Relaxed surfaces of RbY3F10 (Fm-3m)

Miller indices refer to the conventional cell with roughly a = 11.6 Å. A slab's termination, or an adsorbate's site, needn't be the most stable one. Unless it was free, the lattice is the bulk crystal's, which may come from another functional.

A (111) slab (40 F, 4 Rb and 12 Y atoms), relaxed in r2SCAN+rVV10:
56
Lattice="8.1596 0 0 -4.0798 7.0664 0 0 0 27.7467" pbc="T T F"
F 0 1.858 7.892
F -2.471 6.138 7.892
F 2.471 6.138 7.892
F 4.08 0.74 8.253
F 2.68 3.163 8.253
F 5.479 3.163 8.253
Y 1.922 1.11 8.814
Y 6.238 1.11 8.814
Rb 0 4.711 8.771
Y 4.08 4.847 8.814
F 0 0 9.634
F 2.737 0.015 10.529
F 5.423 0.015 10.529
F 1.382 2.363 10.529
F 6.778 2.363 10.529
F 2.725 4.689 10.529
F 5.435 4.689 10.529
F 0 4.711 11.614
Rb 0 0 12.297
Y -1.954 3.583 12.265
Y 1.954 3.583 12.265
Y 0 6.967 12.265
F 2.724 1.573 12.752
F 5.436 1.573 12.752
F 4.08 3.921 12.752
F 0 2.636 13.132
F -1.797 5.748 13.132
F 1.797 5.748 13.132
F -1.797 3.673 14.615
F 1.797 3.673 14.615
F 0 6.786 14.615
F 1.356 0.783 14.995
F 6.804 0.783 14.995
F 4.08 5.501 14.995
Rb 4.08 2.355 15.449
Y 0 2.455 15.481
Y -1.954 5.839 15.481
Y 1.954 5.839 15.481
F 0 4.711 16.133
F -1.343 2.34 17.217
F 1.343 2.34 17.217
F -2.725 4.733 17.217
F 2.725 4.733 17.217
F -1.382 7.059 17.217
F 1.382 7.059 17.217
F 4.08 2.355 18.113
Y 2.158 1.246 18.932
Y 6.002 1.246 18.932
Y 4.08 4.575 18.932
Rb 0 4.711 18.975
F 0 1.616 19.494
F -2.68 6.258 19.494
F 2.68 6.258 19.494
F 4.08 0.498 19.855
F 2.471 3.284 19.855
F 5.689 3.284 19.855

A (111) slab (60 F, 6 Rb and 18 Y atoms), relaxed in r2SCAN+rVV10 with the first 34 atoms held:
84
Lattice="8.1596 0 0 -4.0798 7.0664 0 0 0 34.409" pbc="T T F"
F 0 2.621 13.134
F -1.81 5.756 13.134
F 1.81 5.756 13.134
F -1.81 3.666 14.612
F 1.81 3.666 14.612
F 0 6.801 14.612
F 1.355 0.782 14.992
F 6.805 0.782 14.992
F 4.08 5.502 14.992
Rb 4.08 2.355 15.539
Y 0 2.451 15.472
Y -1.957 5.841 15.472
Y 1.957 5.841 15.472
F 0 4.711 16.09
F 2.709 0 17.205
F 5.45 0 17.205
F -1.355 2.346 17.205
F 1.355 2.346 17.205
F -2.725 4.72 17.205
F 2.725 4.72 17.205
F 4.08 2.355 18.319
Y 2.122 1.225 18.937
Y 6.037 1.225 18.937
Y 4.08 4.616 18.937
Rb 0 4.711 18.87
F 0 1.564 19.417
F -2.725 6.284 19.417
F 2.725 6.284 19.417
F 4.08 0.266 19.797
F 2.27 3.4 19.797
F 5.89 3.4 19.797
F 2.27 1.31 21.275
F 5.89 1.31 21.275
F 4.08 4.445 21.275
F 0 1.859 7.896
F -2.47 6.137 7.896
F 2.47 6.137 7.896
F 4.08 0.738 8.258
F 2.679 3.164 8.258
F 5.48 3.164 8.258
Y 1.922 1.109 8.818
Y 6.238 1.109 8.818
Rb 0 4.711 8.775
Y 4.08 4.848 8.818
F 0 0 9.633
F 2.736 0.015 10.534
F 5.423 0.015 10.534
F 1.381 2.362 10.534
F 6.778 2.362 10.534
F 2.725 4.689 10.534
F 5.435 4.689 10.534
F 0 4.711 11.634
Rb 0 0 12.289
Y -1.957 3.581 12.27
Y 1.957 3.581 12.27
Y 0 6.971 12.27
F 2.724 1.573 12.754
F 5.435 1.573 12.754
F 4.08 3.921 12.754
F 0 3.146 21.655
F -1.356 5.494 21.655
F 1.356 5.494 21.655
Rb 0 0 22.12
Y 4.08 0.096 22.139
Y 2.123 3.485 22.139
Y 6.037 3.485 22.139
F 4.08 2.355 22.775
F -1.355 2.377 23.875
F 1.355 2.377 23.875
F -2.699 4.704 23.875
F 2.699 4.704 23.875
F -1.343 7.051 23.875
F 1.343 7.051 23.875
F 0 0 24.776
Y 0 2.219 25.591
Rb 4.08 2.355 25.634
Y -2.158 5.957 25.591
Y 2.158 5.957 25.591
F -1.401 3.902 26.151
F 1.401 3.902 26.151
F 0 6.328 26.151
F 1.61 0.93 26.513
F 6.549 0.93 26.513
F 4.08 5.207 26.513
